Relaxed structures: amorphous Ba45Te55 oxide

A learned potential made each cell by melting and quenching, and DFT then relaxed it at 0 K.

A cell of the glass, with its volume free (Ba18O62Te22), relaxed in r2SCAN+rVV10:
102
Lattice="12.5619 0 0 0 12.5619 0 0 0 12.5619" pbc="T T T"
O 7.681 6.529 0.203
O 11.39 12.177 0.175
O 6.743 9.627 0.49
Ba 9.894 4.715 0.615
Te 5.862 3.512 0.666
Ba 2.225 5.016 0.797
O 4.014 10.439 0.913
Ba 5.157 7.567 1.041
Ba 9.126 8.71 0.972
O 7.628 3.482 1.305
O 12.462 3.608 1.325
Ba 1.457 9.295 1.31
O 2.901 2.223 1.351
O 4.98 4.966 1.378
Te 6.301 11.19 1.423
O 11.403 9.82 1.706
O 8.267 11.418 1.877
O 10.273 1.882 2.001
Te 11.396 11.67 1.982
O 2.937 7.186 2.332
O 0.644 11.926 2.421
O 5.396 2.55 2.809
Te 11.613 2.87 2.86
Te 3.634 1.918 3.017
O 10.478 4.341 3.139
O 0.546 6.3 3.165
O 8.734 7.632 3.222
O 5.828 7.06 3.567
O 2.987 3.551 3.786
Ba 8.067 2.707 3.878
O 6.955 10.105 3.949
Te 8.55 11.071 3.934
Te 2.051 7.045 3.966
O 1.588 8.869 4.108
O 7.811 0.137 4.414
Ba 10.862 6.493 4.497
Te 7.368 7.474 4.514
O 10.472 2.149 4.913
O 7.767 5.66 4.97
Ba 1.156 11.584 5.032
Ba 5.056 4.803 5.065
O 1.796 1.587 5.298
Te 1.372 3.41 5.26
O 5.867 2.21 5.946
O 11.504 9.965 5.856
O 0.41 7.071 6.082
O 8.679 10.597 6.09
O 3.317 10.661 6.275
Ba 5.992 11.847 6.26
Te 4.458 8.437 6.422
O 10.524 4.634 6.509
O 9.637 7.908 6.482
O 2.502 4.121 6.568
Te 10.557 2.763 6.658
O 0.005 2.996 6.748
O 8.352 3.007 6.798
Te 0.95 8.709 6.783
O 5.169 6.768 6.873
Te 10.042 9.645 6.977
O 2.778 7.948 7.345
Ba 8.426 5.797 7.542
Te 6.628 2.598 7.605
O 6.214 4.414 7.679
O 5.342 9.435 7.733
O 4.055 0.035 8.04
O 1.327 11.707 7.996
Ba 1.866 1.748 8.212
Ba 0.188 5.458 8.232
Te 3.108 11.017 8.17
O 0.148 8.497 8.447
O 7.3 11.992 8.535
O 4.24 2.84 8.888
Te 9.075 12.455 8.897
Ba 4.204 5.483 9.114
O 10.498 6.151 9.364
O 11.665 0.923 9.756
O 8.803 1.507 9.804
Te 11.059 2.701 9.888
O 0.264 3.353 10.026
O 1.798 6.303 10.011
Ba 6.587 9.947 10.196
O 8.555 7.959 10.347
Ba 12.269 10.969 10.29
Te 10.466 7.72 10.362
O 9.335 11.31 10.367
O 2.679 1.173 10.624
O 5.841 7.085 10.644
Te 2.081 8.057 10.596
Te 4.244 2.218 10.657
O 4.199 10.777 10.67
Te 7.354 6.064 11.005
O 3.468 3.762 11.351
O 0.439 8.548 11.353
O 6.373 4.398 11.474
O 10.648 2.734 11.703
O 1.727 11.283 11.968
O 10.548 6.987 12.061
Te 3.552 11.721 12.127
O 2.848 7.528 12.216
Ba 0.701 1.571 12.332
Ba 8.919 0.822 12.437
O 6.426 12.302 12.499

A cell of the glass, with its volume free (Ba18O62Te22), relaxed in r2SCAN+rVV10:
102
Lattice="12.5894 0 0 0 12.5894 0 0 0 12.5894" pbc="T T T"
O 5.138 3.333 0.014
Te 5.857 5.086 0.262
O 11.444 9.335 0.436
O 0.667 4.69 0.696
O 6.895 7.247 0.653
O 7.447 0.245 0.939
Ba 0.135 2.148 1.497
O 10.206 0.658 1.622
Ba 4.634 1.271 1.686
Ba 2.758 6.872 1.709
Te 1.701 11.177 1.748
Te 9.588 5.526 2.064
O 2.605 3.028 2.23
O 2.786 9.616 2.157
Te 8.577 0.357 2.438
O 11.118 6.495 2.623
O 5.402 10.66 2.574
O 10.027 3.836 2.651
Ba 7.389 8.869 2.699
O 2.705 12.406 2.71
O 8.815 11.097 2.751
Ba 11.222 9.289 3.13
O 0.4 11.03 3.09
O 4.726 8.03 3.203
O 8.41 6.266 3.329
O 0.9 7.596 3.262
O 4.972 3.074 3.673
Te 4.181 9.769 3.665
O 3.23 5.27 3.873
O 12.297 2.35 4.034
Te 3.128 3.403 3.97
Ba 5.891 5.661 4.184
Te 0.04 6.227 4.163
Te 10.676 2.788 4.868
O 8.851 9.153 4.927
O 11.611 7.412 5.17
O 5.828 9.573 5.247
O 10.567 11.395 5.175
Ba 0.293 12.512 5.196
Te 8.777 10.974 5.339
O 7.736 4.096 5.514
O 11.038 4.514 5.496
Te 6.527 2.778 6.016
O 1.256 6.258 6.046
Ba 9.335 6.613 6.045
O 1.531 10.107 6.094
O 6.546 6.988 6.335
O 5.161 4.013 6.392
O 11.213 1.903 6.483
Te 2.94 5.957 6.847
Te 6.133 8.725 6.909
O 2.475 4.127 7.188
O 8.534 11.047 7.29
O 10.455 9.184 7.4
Te 2.645 10.847 7.385
O 1.812 12.534 7.392
Ba 0.18 8.266 7.557
O 4.428 8.366 7.562
O 7.06 2.569 7.814
Ba 12.47 4.078 7.836
Ba 9.253 1.151 8.093
Te 3.527 2.553 8.079
O 11.084 6.237 8.175
O 2.378 6.57 8.501
Ba 6.551 5.222 8.559
O 8.484 7.089 8.731
Te 5.744 11.85 8.704
Te 9.591 10.03 8.765
O 4.76 0.865 8.944
O 1.825 10.08 8.9
O 10.514 11.633 9.086
O 2.072 2.335 9.233
O 9.142 4.436 9.184
O 11.209 2.408 9.297
O 4.453 3.643 9.285
Ba 0.238 0.341 9.481
Te 9.852 6.125 9.575
O 4.688 10.821 9.838
O 7.167 12.207 9.854
O 11.141 9.053 10.145
Ba 3.536 8.308 10.203
O 0.045 4.727 10.567
Ba 6.512 2.202 10.66
O 9.067 1.638 10.789
O 6.144 8.494 10.836
Te 10.519 2.816 10.987
O 6.845 5.087 11.262
Te 3.105 12.522 11.254
O 12.433 11.345 11.435
Ba 2.694 3.815 11.453
Te 12.453 9.49 11.476
O 4.811 0.537 11.74
Te 7.7 7.92 11.679
O 11.647 1.568 11.797
O 1.566 6.829 11.784
Te 12.557 5.887 12.033
Ba 9.842 11.851 11.98
O 4.305 5.96 12.275
Ba 5.92 10.84 12.34
O 3.222 10.981 12.332
O 2.27 1.156 12.427
O 8.194 9.552 12.502

A cell of the glass, with its volume free (Ba18O62Te22), relaxed in r2SCAN+rVV10:
102
Lattice="12.5131 0 0 0 12.5131 0 0 0 12.5131" pbc="T T T"
Te 12.234 2.704 0.016
O 4.391 1.644 0.061
O 8.762 0.029 0.196
Te 2.725 0.761 0.17
Te 8.117 6.352 0.272
O 11.895 0.909 0.404
O 2.91 5.083 0.52
O 0.106 7.182 0.826
O 0.545 9.985 0.851
Te 11.695 8.764 1.114
Ba 5.981 12.185 1.16
O 7.837 4.79 1.499
O 7.265 2.114 1.616
O 8.219 7.662 1.568
Te 9.752 11.917 1.637
O 11.923 3.441 1.72
O 4.956 9.205 1.656
Te 8.839 3.093 1.762
Ba 5.051 3.717 1.768
Te 4.434 7.407 1.874
O 2.56 0.489 2.018
O 8.209 11.298 2.539
Ba 0.978 5.52 2.626
O 9.924 0.947 2.689
O 2.779 7.692 2.731
Ba 2.505 10.35 2.674
Ba 0.141 1.001 3.18
O 5.218 1.52 3.214
O 3.325 4.308 3.54
O 5.374 7.161 3.502
O 8.768 3.322 3.603
Ba 7.192 9.083 3.572
O 12.114 10.457 3.58
O 4.789 11.427 3.887
O 11.513 6.449 4.071
Ba 7.655 0.875 4.234
Te 4.254 0.596 4.536
O 0.951 3.12 4.509
O 1.488 11.939 4.946
Te 6.622 5.444 5.112
Te 10.363 7.494 5.088
Te 2.541 3.862 5.176
O 1.628 9.24 5.21
Ba 10.715 3.8 5.251
Ba 3.498 7.541 5.32
Te 0.27 10.519 5.318
O 1.796 5.562 5.427
O 7.302 7.13 5.522
O 7.621 10.97 5.509
O 11.562 1.072 5.644
O 5.543 1 5.844
O 5 5.505 6.147
O 11.527 8.503 6.172
O 7.596 4.494 6.397
O 10.136 6.189 6.397
Te 10.17 0.239 6.56
O 9.132 1.793 6.675
Te 7.126 10.542 7.245
Ba 1.227 0.819 7.35
O 12.114 3.875 7.422
Ba 0.378 6.469 7.469
O 3.609 11.91 7.508
Ba 6.734 2.389 7.587
O 8.564 9.413 7.637
Te 3.093 10.152 7.767
O 2.961 6.783 7.907
O 2.593 3.066 7.988
O 11.008 0.127 8.236
Ba 8.165 6.672 8.192
O 7.492 12.154 8.154
Te 4.432 5.745 8.349
O 1.304 10.457 8.293
O 5.598 7.166 8.565
Ba 10.962 9.757 8.579
Te 11.504 3.539 9.151
O 10.46 7.233 9.306
O 6.93 4.446 9.537
O 3.826 9.985 9.499
O 0.375 2.343 9.637
O 4.685 2.775 9.682
Te 2.569 2.811 9.808
O 12.33 5.096 9.837
O 2.656 0.955 9.906
Ba 5.079 12.343 9.88
O 0.44 7.745 10.064
O 9.362 10.711 10.331
Ba 9.418 0.784 10.39
O 7.026 1.83 10.437
O 3.98 5.714 10.438
Te 6.1 3.411 10.825
Te 11.475 6.89 10.822
Ba 5.358 8.295 10.933
O 8.028 8.185 11.006
Ba 1.642 9.903 11.034
O 6.705 10.652 11.405
O 10.708 3.08 11.483
Te 2.422 6.067 11.537
Te 8.428 9.892 11.71
O 11.066 8.773 11.774
O 2.976 7.792 12.004
O 3.45 11.583 12.277
O 6.312 6.278 12.412

A cell of the glass, with its volume free (Ba18O62Te22), relaxed in r2SCAN+rVV10:
102
Lattice="12.6588 0 0 0 12.6588 0 0 0 12.6588" pbc="T T T"
Ba 3.545 7.024 0.219
O 8.306 8.874 0.248
Te 12.612 0.37 0.328
Te 5.836 3.959 0.442
Te 9.088 7.19 0.547
Ba 10.051 10.774 0.561
Ba 9.482 2.462 0.72
O 2.629 11.64 1.045
O 5.31 5.5 1.348
O 4.833 2.668 1.42
O 7.32 3.558 1.476
O 11.859 2.381 1.662
O 9.95 4.801 1.808
O 1.851 1.831 2.286
Ba 12.169 6.582 2.262
O 9.549 7.603 2.322
O 5.964 9.904 2.379
O 8.686 12.64 2.39
O 1.036 4.464 2.474
O 2.58 7.078 2.74
Te 0.42 2.785 3.022
O 11.284 11.681 3.057
Ba 6.554 1.556 3.181
Ba 3.676 4.524 3.179
Ba 1.297 11.974 3.322
O 0.848 9.255 3.392
Te 9.277 4.822 3.567
Te 4.632 10.221 3.633
Ba 7.661 8.327 3.91
Te 9.705 12.234 3.908
O 8.702 3.052 3.968
Te 2.023 8.064 4.235
O 11.01 4.838 4.269
O 9.089 10.524 4.34
O 5.476 11.803 4.41
O 5.815 5.663 4.742
O 4.84 2.68 4.928
O 0.622 6.999 4.88
O 5.283 9.131 4.97
O 2.546 0.988 5.128
O 2.615 10.846 5.296
O 2.289 3.833 5.392
Ba 11.566 9.388 5.613
O 9.6 7.725 5.741
O 7.02 0.606 5.948
Te 3.333 2.425 6.017
O 0.282 12.061 6.092
Te 6.335 11.573 6.199
Te 5.253 6.413 6.341
Ba 7.285 3.143 6.404
Ba 12.482 4.842 6.381
O 8.858 5.135 6.542
O 6.995 7.378 6.612
Te 2.262 11.897 6.766
Te 11.646 0.595 6.959
O 12.55 2.208 7.02
Te 8.81 6.856 7.16
O 4.799 11.794 7.229
O 5.55 4.946 7.475
O 10.379 10.593 7.645
O 12.601 8.106 7.741
Te 1.783 7.78 7.907
O 1.865 10.461 7.903
O 1.641 5.91 8.071
O 9.274 2.613 8.331
O 4.791 7.493 8.555
O 12.1 0.115 8.679
O 10.833 4.943 8.8
Te 9.212 9.912 8.938
O 7.513 12.069 9.239
Te 9.201 4.168 9.349
Te 5.67 1.046 9.527
Ba 3.517 4.696 9.521
Ba 4.072 10.11 9.459
O 10.307 8.557 9.585
Te 6.217 7.178 9.739
Ba 12.554 10.47 9.685
O 1.838 8.177 9.753
Ba 12.007 2.375 9.928
O 4.444 2.353 10.122
Ba 12.099 6.728 10.306
Te 8.689 0.299 10.421
O 9.76 11.078 10.357
O 0.948 4.345 10.525
O 6.272 8.887 10.45
O 7.143 1.723 10.558
O 5.047 12.381 10.696
O 2.204 11.163 10.925
O 9.859 3.552 10.987
O 5.21 6.214 10.971
O 0.948 1.293 11.697
O 8.164 12.388 12.118
O 10.97 0.657 12.154
O 3.045 4.274 12.338
O 3.913 9.545 12.287
Ba 3.417 1.229 12.379
Te 1.171 4.292 12.409
O 12.592 11.175 12.402
Te 2.145 10.245 12.537
Ba 6.328 10.502 12.459
O 0.96 6.15 12.623
O 10.812 7.48 12.56

A cell of the glass, with its volume free (Ba18O62Te22), relaxed in r2SCAN+rVV10:
102
Lattice="12.4146 0 0 0 12.4146 0 0 0 12.4146" pbc="T T T"
O 2.833 3.887 0.091
O 7.84 9.046 0.145
O 0.015 3.896 0.266
O 10.971 9.409 0.502
O 1.306 1.369 0.623
O 4.159 11.873 0.648
Ba 9.395 7.095 0.832
O 6.015 1.783 0.972
Te 6.223 8.781 1.097
O 8.933 2.619 1.153
Te 1.509 3.642 1.355
Te 12.161 0.713 1.486
Te 4.35 1.01 1.625
O 1.417 5.766 1.619
Te 7.587 3.682 1.976
O 6.58 7.137 2.023
Te 2.683 9.794 2.093
O 0.486 11.596 2.251
O 1.168 8.702 2.365
Ba 7.794 12.369 2.356
O 4.065 8.587 2.536
O 6.724 9.927 2.464
O 8.81 5.017 2.552
O 11.354 7.07 2.57
O 0.027 1.89 2.887
O 5.246 0.335 3.112
Te 4.742 6.177 3.122
Te 0.625 6.549 3.167
Ba 11.168 9.738 3.19
O 10.211 0.148 3.465
O 7.671 2.566 3.492
O 5.822 4.697 3.562
Ba 10.447 3.228 3.819
O 2.755 10.62 3.777
O 0.012 4.933 4.007
O 3.014 2.585 4.169
O 3.101 5.521 4.353
O 5.321 7.13 4.604
Ba 5.3 9.898 4.63
Ba 1.507 0.379 4.715
Ba 7.83 6.353 4.702
O 8.56 10.59 4.742
Ba 5.58 2.261 5.017
O 9.879 8.109 5.14
Te 2.425 3.978 5.243
Te 10.231 0.119 5.361
O 11.502 1.463 5.644
O 11.378 11.055 5.599
Te 1.602 9.202 5.701
O 4.256 12.3 5.798
O 9.247 4.477 6.077
Te 8.985 9.429 6.145
O 3.284 8.594 6.166
O 7.299 8.623 6.306
Ba 11.528 6.149 6.387
O 3.827 3.888 6.501
O 1.758 10.866 6.634
O 0.518 8.338 6.985
O 7.014 2.907 7.095
Ba 4.415 6.454 7.106
O 6.969 5.682 7.309
Te 3.836 11.616 7.474
Te 8.18 4.271 7.635
O 1.106 5.167 7.979
O 2.934 0.664 8.156
Te 0.844 3.315 8.241
O 9.667 6.535 8.231
Te 7.509 12.138 8.203
O 5.546 12.377 8.305
Ba 12.102 10.49 8.376
O 9.798 11.946 8.521
O 12.309 0.736 8.733
Ba 4.721 2.74 8.829
Te 10.535 1.312 8.88
Ba 7.439 7.899 9.079
O 4.84 8.713 9.143
O 11.676 3.515 9.248
O 7.445 10.623 9.285
O 7.694 1.073 9.497
Te 10.918 7.152 9.544
O 2.05 3.096 9.646
Te 3.041 8.57 9.679
O 10.05 8.807 9.683
O 4.314 5.544 9.768
O 2.692 10.414 9.954
Ba 1.812 0.543 10.609
O 10.392 1.182 10.732
O 6.331 3.88 10.693
O 5.179 1.133 10.88
Ba 1.69 5.607 10.937
O 0.193 8.168 10.862
Ba 5.275 10.89 10.9
O 10.244 6.224 11.018
O 12.228 11.033 11.041
O 6.735 6.621 11.168
Ba 9.445 10.932 11.178
Te 5.379 5.367 11.334
O 3.24 8.031 11.438
Te 6.885 1.532 11.514
Ba 10.23 3.618 11.534
Te 0.269 9.564 12.128
O 7.343 12.202 12.121

A cell of the glass, with its volume free (Ba18O62Te22), relaxed in r2SCAN+rVV10:
102
Lattice="12.625 0 0 0 12.625 0 0 0 12.625" pbc="T T T"
Te 3.897 5.809 0.244
O 0.319 5.289 0.323
O 5.744 5.444 0.331
O 2.777 11.44 0.677
Te 8.341 11.948 0.733
Te 2.67 0.59 1.252
O 4.44 1.123 1.331
Ba 4.891 9.889 1.431
O 7.156 8.26 1.491
Te 9.04 8.506 1.556
O 9.309 0.668 1.675
O 10.173 3.259 1.723
O 6.782 11.813 1.713
Ba 0.806 9.834 1.881
O 7.328 2.787 2.027
O 9.45 6.747 1.979
O 2.924 8.137 2.041
O 4.301 4.839 2.693
Ba 11.63 5.313 2.66
Te 8.952 2.429 2.84
Ba 6.819 5.812 2.858
O 0.346 12.277 3.161
O 3.071 12.44 3.157
O 0.46 7.475 3.302
Te 3.136 3.548 3.374
O 11.199 10.195 3.363
Ba 5.683 0.564 3.629
Te 2.295 7.57 3.733
O 1.657 4.614 3.768
O 8.828 4.38 3.859
Te 11.262 11.972 3.928
O 5.502 10.401 3.974
O 2.118 9.318 4.416
O 6.603 7.866 4.623
Te 7.149 9.683 4.56
O 1.664 1.764 4.803
Te 2.073 12.587 4.775
O 7.929 12.283 4.89
O 3.972 3.5 5.092
O 11.205 4.171 5.254
O 6.865 2.2 5.477
Ba 11.994 8.735 5.637
O 3.73 0.061 5.747
Te 9.413 4.451 5.675
O 11.758 11.652 5.702
O 9.45 6.267 5.927
Te 4.139 5.553 6.023
Te 8.072 0.972 6.202
Ba 0.935 3.821 6.242
O 1.108 6.702 6.301
O 9.495 9.114 6.25
Ba 4.139 10.032 6.293
O 6.796 9.956 6.387
O 5.826 5.369 6.751
O 3.708 7.315 7.086
Ba 7.464 7.532 7.248
Ba 4.709 1.981 7.344
O 3.249 4.602 7.401
Te 9.45 10.541 7.433
O 1.648 9.285 7.465
O 6.913 0.445 7.57
Te 1.81 7.464 7.849
Ba 0.587 11.866 7.997
O 11.191 10.331 8.086
O 12.569 1.85 8.18
Te 10.764 2.324 8.344
O 12.198 7.56 8.532
O 0.502 4.995 8.79
Te 11.484 5.836 8.914
O 8.672 9.676 8.936
O 4.632 10.762 8.897
O 2.628 0.948 9.072
O 9.97 0.957 9.291
O 5.89 3.433 9.338
Te 7.679 3.956 9.304
O 5.623 8.141 9.305
Ba 4.569 5.687 9.391
O 7.44 5.811 9.377
O 10.949 3.597 9.75
Ba 7.081 11.777 9.766
Te 4.415 9.321 10.108
O 5.082 0.762 10.374
Ba 1.317 3.008 10.43
Ba 10.94 9.369 10.509
O 0.388 11.326 10.542
Te 3.411 12.606 10.48
O 11.448 6.28 10.804
O 7.99 3.687 11.105
O 5.631 9.928 11.409
O 12.362 1.374 11.534
Ba 7.07 7.36 11.522
O 3.507 4.46 11.581
Te 0.546 6.648 11.746
O 4.191 7.238 11.653
O 2.738 1.195 11.833
Ba 9.919 2.201 11.925
O 10.619 11.766 11.932
O 7.77 0.474 11.998
Te 12.423 12.222 12.066
Ba 5.798 2.587 12.288
O 9.26 8.513 12.317
O 12.547 8.189 12.542
